Relaxed surfaces of Sc2MnNi3 (R-3m)

Miller indices refer to the conventional cell with roughly a = 5.0 Å, c = 11.9 Å. A slab's termination, or an adsorbate's site, needn't be the most stable one. Unless it was free, the lattice is the bulk crystal's, which may come from another functional.

A (11-23) slab (10 Mn, 30 Ni and 20 Sc atoms, net moment 38.8 μB), relaxed in r2SCAN:
60
Lattice="4.8855 0 0 0.2112 16.5173 0 0 0 25.4438" pbc="T T F"
Ni 3.735 1.83 7.827
Sc 4.007 6.263 8.192
Sc 1.659 14.567 8.198
Mn 2.399 3.802 8.394
Mn 5.018 12.024 8.397
Ni 1.305 7.979 8.638
Ni 3.914 16.166 8.599
Sc 1.291 1.125 8.738
Ni 4.817 3.774 8.695
Ni 2.503 12.041 8.748
Sc 3.753 9.339 8.782
Ni 1.361 5.646 9.558
Ni 3.944 13.863 9.555
Sc 3.757 1.861 10.363
Sc 1.393 10.121 10.395
Ni 1.375 3.372 10.616
Mn 0.188 7.488 10.615
Ni 2.673 7.472 10.578
Ni 3.948 11.574 10.597
Ni 0.358 15.7 10.57
Mn 2.764 15.725 10.609
Sc 3.799 4.869 10.878
Sc 1.478 13.128 10.873
Ni 1.379 1.081 11.642
Ni 3.916 9.341 11.662
Sc 1.426 5.599 12.472
Sc 3.984 13.848 12.487
Mn 0.204 2.943 12.721
Ni 2.648 2.955 12.719
Ni 3.928 7.079 12.722
Ni 0.322 11.203 12.724
Mn 2.766 11.215 12.723
Ni 1.591 15.338 12.722
Sc 3.872 0.311 12.957
Sc 1.545 8.56 12.972
Ni 3.941 4.817 13.782
Ni 1.592 13.077 13.802
Sc 1.493 1.03 14.57
Sc 4.058 9.289 14.566
Ni 3.909 2.584 14.846
Mn 2.783 6.67 14.828
Ni 1.596 10.787 14.827
Mn 0.418 14.951 14.835
Ni 0.298 6.686 14.866
Ni 2.824 14.976 14.874
Sc 1.578 4.037 15.048
Sc 4.099 12.298 15.081
Ni 3.912 0.296 15.889
Ni 1.61 8.512 15.885
Ni 0.467 2.117 16.695
Sc 4.103 4.819 16.662
Ni 3.039 10.384 16.749
Sc 1.68 13.033 16.706
Ni 1.666 6.179 16.806
Ni 4.153 14.509 16.845
Mn 2.838 2.134 17.047
Mn 0.571 10.356 17.05
Sc 1.523 16.108 17.246
Sc 3.85 7.895 17.252
Ni 4.121 12.328 17.617

A (01-15) slab (10 Mn, 30 Ni and 20 Sc atoms, net moment 40 μB), relaxed in r2SCAN:
60
Lattice="4.99 0 0 0 16.4247 0 0 0 25.2812" pbc="T T F"
Ni 2.495 2.773 7.782
Sc 2.495 14.9 8.236
Sc 0 6.669 8.293
Mn 2.495 5.085 8.409
Mn 0 13.271 8.421
Sc 0 3.422 8.571
Ni 1.293 0.905 8.662
Ni 3.697 0.905 8.662
Ni 1.174 9.192 8.715
Ni 3.816 9.192 8.715
Sc 2.495 11.679 8.672
Ni 2.495 7.304 9.507
Ni 0 15.459 9.509
Sc 2.495 2.82 10.294
Sc 0 11.022 10.372
Ni 1.228 5.406 10.505
Ni 3.762 5.406 10.505
Ni 1.269 13.557 10.504
Ni 3.721 13.557 10.504
Mn 0 1.275 10.589
Mn 2.495 9.507 10.612
Sc 0 8.015 10.895
Sc 2.495 16.205 10.861
Ni 0 3.498 11.553
Ni 2.495 11.698 11.605
Sc 0 15.365 12.334
Sc 2.495 7.165 12.378
Ni 1.249 1.585 12.621
Ni 3.741 1.585 12.621
Mn 0 5.687 12.641
Mn 2.495 13.899 12.641
Ni 1.249 9.789 12.66
Ni 3.741 9.789 12.66
Sc 2.495 4.209 12.903
Sc 0 12.434 12.947
Ni 0 7.876 13.728
Ni 2.495 16.101 13.676
Sc 0 3.359 14.387
Sc 2.495 11.594 14.42
Mn 2.495 1.867 14.669
Mn 0 10.1 14.692
Ni 1.228 5.968 14.776
Ni 3.762 5.968 14.776
Ni 1.269 14.242 14.777
Ni 3.721 14.242 14.777
Sc 0 0.352 14.909
Sc 2.495 8.554 14.987
Ni 2.495 4.07 15.775
Ni 0 12.34 15.772
Ni 1.174 2.182 16.566
Ni 3.816 2.182 16.566
Ni 1.293 10.469 16.619
Ni 3.697 10.469 16.619
Sc 2.495 16.12 16.609
Sc 0 7.952 16.71
Mn 2.495 6.289 16.872
Mn 0 14.527 16.86
Sc 0 4.705 16.989
Sc 2.495 12.898 17.045
Ni 2.495 8.601 17.5

A (21-31) slab (7 Mn, 21 Ni and 14 Sc atoms, net moment 27 μB), relaxed in r2SCAN with the first 16 atoms held:
42
Lattice="4.8855 0 0 2.1259 10.7635 0 0 0 26.0233" pbc="T T F"
Sc 1.093 3.089 10.889
Ni 1.169 0.252 11.495
Ni 2.232 5.633 11.495
Mn 4.674 5.633 11.495
Sc 3.37 8.177 12.101
Ni 3.506 3.647 12.304
Sc 5.767 9.88 12.507
Mn 2.337 1.66 13.113
Ni 4.78 1.66 13.113
Ni 5.843 7.042 13.113
Sc 1.033 4.204 13.719
Ni 3.295 10.437 13.922
Sc 3.43 5.906 14.125
Ni 3.506 3.068 14.731
Mn 2.126 8.45 14.731
Ni 4.569 8.45 14.731
Ni 3.578 4.974 7.737
Sc 5.407 10.645 7.802
Mn 2.362 2.791 8.112
Ni 5.902 8.053 8.412
Ni 4.794 2.802 8.481
Sc 1.109 5.361 8.824
Ni 1.182 0.881 9.084
Sc 3.529 7.258 9.1
Mn 2.168 9.629 9.84
Ni 3.485 4.222 9.903
Ni 4.602 9.619 9.944
Sc 3.579 1.376 10.451
Ni 5.87 7.615 10.725
Sc 3.552 0.216 15.322
Ni 5.813 6.469 15.471
Sc 1.065 1.96 15.772
Ni 2.196 4.496 16.243
Mn 4.62 4.46 16.395
Ni 3.312 9.775 16.411
Ni 3.414 2.471 17.122
Sc 3.319 6.849 17.076
Sc 5.779 8.779 17.349
Ni 4.677 0.578 17.645
Ni 5.812 6.115 17.756
Mn 2.216 0.536 18.059
Sc 1.471 3.541 18.408

A (02-21) slab (10 Mn, 30 Ni and 20 Sc atoms, net moment 35.5 μB), relaxed in r2SCAN:
60
Lattice="8.4007 0 0 2.964 9.5296 0 0 0 25.528" pbc="T T F"
Mn 2.985 9.518 7.363
Sc 5.645 3.379 8.233
Sc 7.059 8.359 8.189
Ni 6.428 0.615 8.577
Ni 7.927 5.343 8.638
Ni 2.03 0.613 8.668
Sc 8.611 2.65 8.696
Ni 2.877 3.132 8.732
Ni 3.557 5.327 8.73
Sc 9.97 7.252 8.714
Ni 4.285 7.875 8.672
Mn 4.209 1.305 9.524
Mn 5.728 6.062 9.46
Sc 8.322 0.025 10.351
Sc 9.84 4.778 10.437
Ni 6.293 1.978 10.618
Ni 7.037 4.329 10.629
Ni 7.79 6.741 10.615
Ni 8.504 9.09 10.607
Ni 2.093 1.954 10.675
Ni 3.591 6.73 10.664
Sc 4.249 3.907 10.898
Sc 5.719 8.672 10.898
Mn 8.393 2.609 11.694
Mn 9.883 7.383 11.691
Sc 4.176 1.316 12.483
Sc 5.666 6.076 12.457
Ni 1.359 0.884 12.764
Ni 2.099 3.26 12.775
Ni 6.302 3.261 12.77
Ni 2.841 5.649 12.764
Ni 3.584 8.037 12.753
Ni 7.781 8.036 12.758
Sc 6.944 0.451 13.045
Sc 8.417 5.221 13.071
Mn 4.2 3.914 13.837
Mn 5.69 8.688 13.834
Sc 8.364 2.625 14.63
Sc 9.834 7.39 14.63
Ni 5.579 2.207 14.921
Ni 2.091 4.567 14.864
Ni 6.293 4.556 14.913
Ni 7.046 6.968 14.899
Ni 3.59 9.343 14.853
Ni 7.79 9.319 14.91
Sc 4.243 6.519 15.091
Sc 2.797 1.742 15.177
Mn 6.91 0.462 16.004
Mn 8.355 5.235 16.068
Sc 4.113 4.045 16.814
Ni 2.125 5.97 16.798
Ni 2.806 8.165 16.796
Sc 5.472 8.647 16.832
Ni 0.688 1.155 16.86
Ni 1.398 3.422 16.856
Ni 6.156 5.954 16.89
Ni 4.691 1.152 16.951
Sc 7.024 2.938 17.339
Sc 8.439 7.918 17.295
Mn 2.697 1.779 18.165

A (11-23) slab (5 Mn, 15 Ni and 10 Sc atoms, net moment 19.5 μB), relaxed in r2SCAN with the first 11 atoms held:
30
Lattice="4.8855 0 0 -2.3371 8.2587 0 0 0 24.6508" pbc="T T F"
Ni 1.38 3.343 10.613
Mn 0.211 7.472 10.613
Ni 2.654 7.472 10.613
Sc -1.033 4.841 10.875
Ni 1.38 1.082 11.668
Sc 1.456 5.581 12.46
Mn 0.211 2.95 12.722
Ni 2.654 2.95 12.722
Ni -0.957 7.079 12.722
Sc 3.852 0.319 12.983
Ni -0.957 4.818 13.776
Ni 3.759 1.818 7.819
Sc -0.788 6.247 8.169
Mn 2.425 3.79 8.392
Ni 1.369 7.903 8.606
Sc 1.3 1.1 8.731
Ni -0.041 3.752 8.683
Ni 1.394 5.617 9.578
Sc 3.765 1.848 10.364
Sc 1.479 1.036 14.574
Ni 3.908 2.574 14.849
Mn 2.764 6.677 14.832
Ni 0.284 6.684 14.864
Sc 1.572 4.041 15.05
Ni 3.918 0.267 15.897
Ni 0.468 2.103 16.7
Sc -0.79 4.795 16.661
Ni 1.647 6.174 16.808
Mn 2.84 2.12 17.039
Sc -0.969 7.838 17.222

A (01-12) slab (6 Mn, 18 Ni and 12 Sc atoms, net moment 22.8 μB), relaxed in r2SCAN:
36
Lattice="4.8855 0 0 0 9.9799 0 0 0 25.3703" pbc="T T F"
Mn 2.31 7.485 7.369
Ni 4.682 7.485 7.84
Sc 3.864 0.004 8.312
Sc 3.851 4.982 8.318
Ni 1.36 6.204 9.2
Ni 1.361 8.764 9.202
Ni 1.384 1.327 9.305
Ni 1.38 3.657 9.304
Sc 3.865 2.491 10.148
Sc 3.755 7.486 10.081
Mn 0.225 0.008 10.934
Mn 0.216 4.981 10.925
Ni 2.683 4.99 10.899
Ni 2.689 9.978 10.903
Sc 1.455 2.495 11.848
Sc 1.409 7.484 11.836
Ni 3.935 1.245 12.691
Ni 3.928 3.742 12.685
Ni 3.922 6.24 12.679
Ni 3.928 8.732 12.685
Sc 1.561 0.001 13.534
Sc 1.516 4.99 13.523
Mn 2.754 2.504 14.445
Mn 2.746 7.476 14.437
Ni 0.288 2.495 14.471
Ni 0.282 7.487 14.467
Sc 3.992 4.994 15.222
Sc 4.101 -0.001 15.29
Ni 1.591 3.828 16.067
Ni 1.587 6.158 16.065
Ni 1.611 1.281 16.17
Ni 1.61 8.701 16.168
Sc 4.006 2.503 17.052
Sc 3.993 7.48 17.058
Ni 3.174 0 17.531
Mn 0.661 0 18.001

A (10-11) slab (6 Mn, 18 Ni and 12 Sc atoms, net moment 22.2 μB), relaxed in r2SCAN with the first 16 atoms held:
36
Lattice="4.99 0 0 0 8.4007 0 0 0 27.0781" pbc="T T F"
Sc 2.495 2.684 11.509
Sc 0 6.884 11.509
Ni 0 4.078 12.018
Ni 2.495 8.278 12.018
Sc 0 1.271 12.527
Sc 2.495 5.471 12.527
Mn 2.495 1.236 14.048
Ni 1.247 3.337 14.048
Ni 3.742 3.337 14.048
Mn 0 5.437 14.048
Ni 1.247 7.537 14.048
Ni 3.742 7.537 14.048
Sc 0 1.202 15.569
Sc 2.495 5.402 15.569
Ni 2.495 2.596 16.078
Ni 0 6.796 16.078
Sc 0 4.284 7.653
Ni 0 1.63 8.075
Ni 2.495 5.31 8.071
Sc 2.495 2.329 8.38
Sc 0 7.355 8.389
Mn 2.495 6.946 9.878
Mn 0 2.748 10.047
Ni 1.25 4.828 10.024
Ni 3.74 4.828 10.024
Ni 1.238 0.628 10.058
Ni 3.752 0.628 10.058
Sc 2.495 8.164 16.544
Sc 0 3.978 16.78
Ni 1.257 1.688 17.966
Ni 3.733 1.688 17.966
Ni 1.33 6.093 17.971
Ni 3.66 6.093 17.971
Mn 0 8.077 18.157
Mn 2.495 3.871 18.31
Sc 2.495 8.254 19.479

A (20-25) slab (7 Mn, 21 Ni and 14 Sc atoms, net moment 26.4 μB), relaxed in r2SCAN with the first 16 atoms held:
42
Lattice="4.99 0 0 -2.495 10.6839 0 0 0 25.8693" pbc="T T F"
Sc 2.495 1.582 10.844
Ni 2.495 4.371 11.44
Ni -1.247 9.713 11.44
Ni 1.247 9.713 11.44
Sc 2.495 7.161 12.036
Mn 0 0.972 12.238
Sc 0 5.467 12.44
Ni 1.247 2.915 13.036
Ni 3.742 2.915 13.036
Ni 0 8.257 13.036
Sc 2.495 0.362 13.632
Mn 2.495 4.857 13.834
Sc 2.495 9.353 14.036
Ni 0 1.458 14.632
Ni -1.247 6.8 14.632
Ni 1.247 6.8 14.632
Mn 0 0.194 7.374
Sc 0 4.578 7.789
Ni 1.241 2.027 8.449
Ni 3.749 2.027 8.449
Ni 0 7.414 8.382
Sc 0 10.112 8.859
Mn 2.495 3.954 9.037
Sc 2.495 8.086 9.029
Ni 0 0.38 9.808
Ni -1.225 5.814 9.876
Ni 1.225 5.814 9.876
Sc 0 3.281 10.457
Mn 0 7.801 10.645
Sc 0 4.237 15.236
Mn 0 8.711 15.401
Sc 2.495 2.537 15.662
Ni 1.253 0.016 16.164
Ni 3.737 0.016 16.164
Ni 2.495 5.454 16.244
Mn 0 1.906 17.058
Sc 2.495 8.513 17.088
Sc 0 6.39 17.239
Ni 1.281 3.864 17.541
Ni 3.709 3.864 17.541
Ni 0 9.036 17.658
Sc 2.495 0.912 18.242

A (31-42) slab (9 Mn, 27 Ni and 18 Sc atoms, net moment 35.5 μB), relaxed in r2SCAN with the first 21 atoms held:
54
Lattice="4.8855 0 0 -0.4224 14.8254 0 0 0 25.1779" pbc="T T F"
Sc 3.37 9.036 10.68
Mn 2.337 2.447 10.974
Ni 4.78 2.447 10.974
Sc 0.881 10.683 11.269
Ni 1.169 0.384 11.561
Ni 0.957 7.796 11.561
Sc 1.033 4.909 11.854
Ni 2.02 13.146 12.149
Mn 4.463 13.146 12.149
Sc 3.43 6.557 12.443
Ni 3.506 3.67 12.736
Ni 3.295 11.083 12.736
Sc 3.582 0.783 13.029
Mn 2.126 9.02 13.324
Ni 4.569 9.02 13.324
Sc 1.093 2.431 13.618
Ni 0.957 6.957 13.911
Ni 0.746 14.369 13.911
Sc 0.822 11.482 14.204
Ni 2.232 4.893 14.498
Mn 4.674 4.893 14.498
Mn 0.23 0.007 7.34
Ni 2.262 14.821 7.843
Sc 3.126 7.843 7.876
Ni 3.573 5.148 8.214
Ni 3.464 12.849 8.275
Sc 3.622 2.452 8.353
Mn 2.143 10.665 8.456
Sc 1.179 4.341 8.804
Ni 4.558 10.601 8.834
Ni 1.179 1.346 9.156
Ni 0.979 8.655 9.236
Sc 0.884 13.121 9.451
Mn -0.167 6.597 9.79
Ni 2.268 6.577 9.881
Sc 3.706 0 10.126
Ni 3.53 4.505 10.448
Ni 3.274 11.882 10.408
Sc 3.225 13.144 14.84
Ni 3.47 2.841 15.02
Ni 3.33 10.253 15.072
Sc 3.376 7.367 15.278
Ni 4.749 0.781 15.593
Mn 2.287 0.745 15.726
Sc 0.907 8.962 16.105
Ni 0.916 6.045 16.231
Ni 0.733 13.473 16.238
Ni 2.003 11.494 16.635
Sc 0.91 3.042 16.68
Mn 4.436 11.458 16.997
Sc 3.32 4.99 17.079
Ni 3.32 9.18 17.138
Ni 3.415 2.278 17.265
Sc 3.589 14.409 17.616

A (21-34) slab (8 Mn, 24 Ni and 16 Sc atoms, net moment 30.7 μB), relaxed in r2SCAN with the first 18 atoms held:
48
Lattice="4.8855 0 0 0.2112 12.1788 0 0 0 25.6269" pbc="T T F"
Sc 3.793 2.502 11.027
Ni 1.38 4.023 11.025
Sc 3.852 5.544 11.023
Ni 3.928 10.112 11.025
Ni 0.317 12.135 11.74
Mn 2.76 12.135 11.74
Ni 1.38 1.978 12.455
Sc 1.456 6.547 12.457
Ni 3.928 8.068 12.455
Sc 1.515 9.589 12.453
Mn 0.211 4.001 13.17
Ni 2.654 4.001 13.17
Sc 3.852 1.455 13.883
Ni 3.928 6.023 13.885
Sc 4.004 10.591 13.887
Ni 1.591 12.112 13.885
Ni 0.317 8.046 14.6
Mn 2.76 8.046 14.6
Mn 4.87 0.079 7.318
Ni 2.603 12.062 7.733
Sc 4.017 6.479 8.145
Sc 3.81 9.61 8.168
Ni 1.33 8.225 8.272
Ni 3.712 2.007 8.432
Mn 2.403 4.086 8.748
Ni 4.809 4.064 9.047
Sc 1.292 1.525 9.517
Ni 1.373 6.094 9.589
Sc 1.43 10.639 9.633
Ni 3.978 12.098 9.598
Mn 0.203 8.095 10.309
Ni 2.69 8.072 10.274
Sc 1.487 2.439 15.33
Ni 3.919 3.963 15.322
Sc 1.536 5.496 15.305
Ni 1.593 10.082 15.296
Mn 0.423 12.076 16.027
Ni 2.821 12.097 16.044
Sc 4.096 9.535 16.646
Ni 3.936 1.888 16.757
Sc 4.009 6.488 16.845
Ni 1.628 8.1 16.763
Ni 0.476 3.873 17.282
Mn 2.88 3.904 17.59
Ni 1.559 5.988 17.757
Ni 4.141 11.825 18.029
Sc 1.663 10.418 18.126
Sc 1.344 1.417 18.166

A (10-11) slab (6 Mn, 18 Ni and 12 Sc atoms, net moment 22.2 μB), relaxed in r2SCAN:
36
Lattice="4.8855 0 0 -0.2112 8.5804 0 0 0 27.0781" pbc="T T F"
Ni 3.49 4.964 7.637
Sc 1.04 3.696 7.985
Sc 3.193 7.558 8.031
Mn 2.384 1.405 9.387
Ni 4.84 1.382 9.521
Ni 3.525 3.55 9.517
Mn 4.707 5.728 9.495
Ni 2.227 5.666 9.577
Ni 0.954 7.872 9.553
Sc 1.036 3.506 10.975
Sc 3.381 7.827 10.993
Ni 3.501 2.075 11.491
Ni 0.954 6.384 11.543
Sc 1.112 0.656 12.018
Sc 3.433 4.948 12.017
Ni 3.506 0.631 13.539
Ni 2.227 2.774 13.519
Mn 4.669 2.77 13.522
Ni 0.957 4.922 13.539
Mn 2.132 7.073 13.556
Ni 4.574 7.069 13.559
Sc 1.014 0.607 15.06
Sc 3.367 4.895 15.061
Ni 0.961 3.459 15.535
Ni 3.299 7.768 15.587
Sc 3.419 2.016 16.085
Sc 0.879 6.337 16.103
Ni 0.961 1.971 17.525
Ni 4.574 4.177 17.501
Mn 2.094 4.115 17.583
Ni 3.276 6.293 17.561
Ni 1.96 8.461 17.557
Mn 4.416 8.439 17.691
Sc 3.607 2.285 19.047
Sc 0.875 6.147 19.093
Ni 3.31 4.879 19.441

A (13-44) slab (10 Mn, 30 Ni and 20 Sc atoms, net moment 37.7 μB), relaxed in r2SCAN with the first 22 atoms held:
60
Lattice="6.9834 0 0 0.2955 10.9674 0 0 0 26.0089" pbc="T T F"
Ni 1.709 0.616 11.338
Sc 2.653 3.36 11.337
Ni 1.857 6.099 11.338
Sc 1.06 8.838 11.34
Mn 6.983 2.27 11.894
Ni 3.639 7.754 11.894
Ni 5.274 3.925 12.449
Sc 6.219 6.67 12.448
Ni 5.422 9.409 12.449
Sc 4.33 1.18 12.451
Ni 6.91 0.096 13.004
Mn 3.566 5.58 13.004
Ni 1.709 1.751 13.56
Sc 0.912 4.49 13.561
Ni 1.857 7.235 13.56
Sc 2.801 9.979 13.558
Ni 3.492 3.406 14.115
Mn 7.131 8.889 14.115
Sc 6.071 2.321 14.669
Ni 5.274 5.06 14.671
Sc 4.478 7.799 14.672
Ni 5.422 10.544 14.671
Ni 3.831 5.521 7.839
Sc 4.552 10.114 8.031
Sc 6.399 4.407 8.106
Ni 5.301 7.28 8.194
Ni 5.58 1.545 8.317
Mn 3.659 3.208 8.443
Ni 7.133 8.963 8.759
Sc 1.097 1.95 9.05
Sc 2.728 7.683 8.993
Ni 1.891 4.834 9.142
Ni 2.016 10.298 9.179
Mn 7.158 6.647 9.632
Ni 3.557 1.095 9.698
Sc 4.487 5.554 10.225
Sc 6.075 0.035 10.283
Ni 5.274 2.829 10.253
Ni 5.403 8.311 10.263
Ni 7.049 4.458 10.764
Mn 3.701 9.902 10.782
Mn 3.433 1.248 15.246
Ni 7.07 6.711 15.21
Sc 0.78 0.158 15.782
Ni 1.759 2.881 15.76
Sc 2.67 5.599 15.785
Ni 1.842 8.294 15.797
Ni 3.575 10.004 16.315
Mn 6.976 4.566 16.35
Ni 5.259 6.333 16.79
Ni 5.16 0.826 16.89
Sc 6.038 9.147 16.885
Sc 4.473 3.498 17.053
Ni 0.075 2.295 17.287
Mn 3.507 7.826 17.575
Ni 1.846 4.032 17.764
Ni 1.598 9.57 17.793
Sc 0.66 6.778 17.88
Sc 2.771 0.878 18.032
Mn 6.773 0.296 18.654
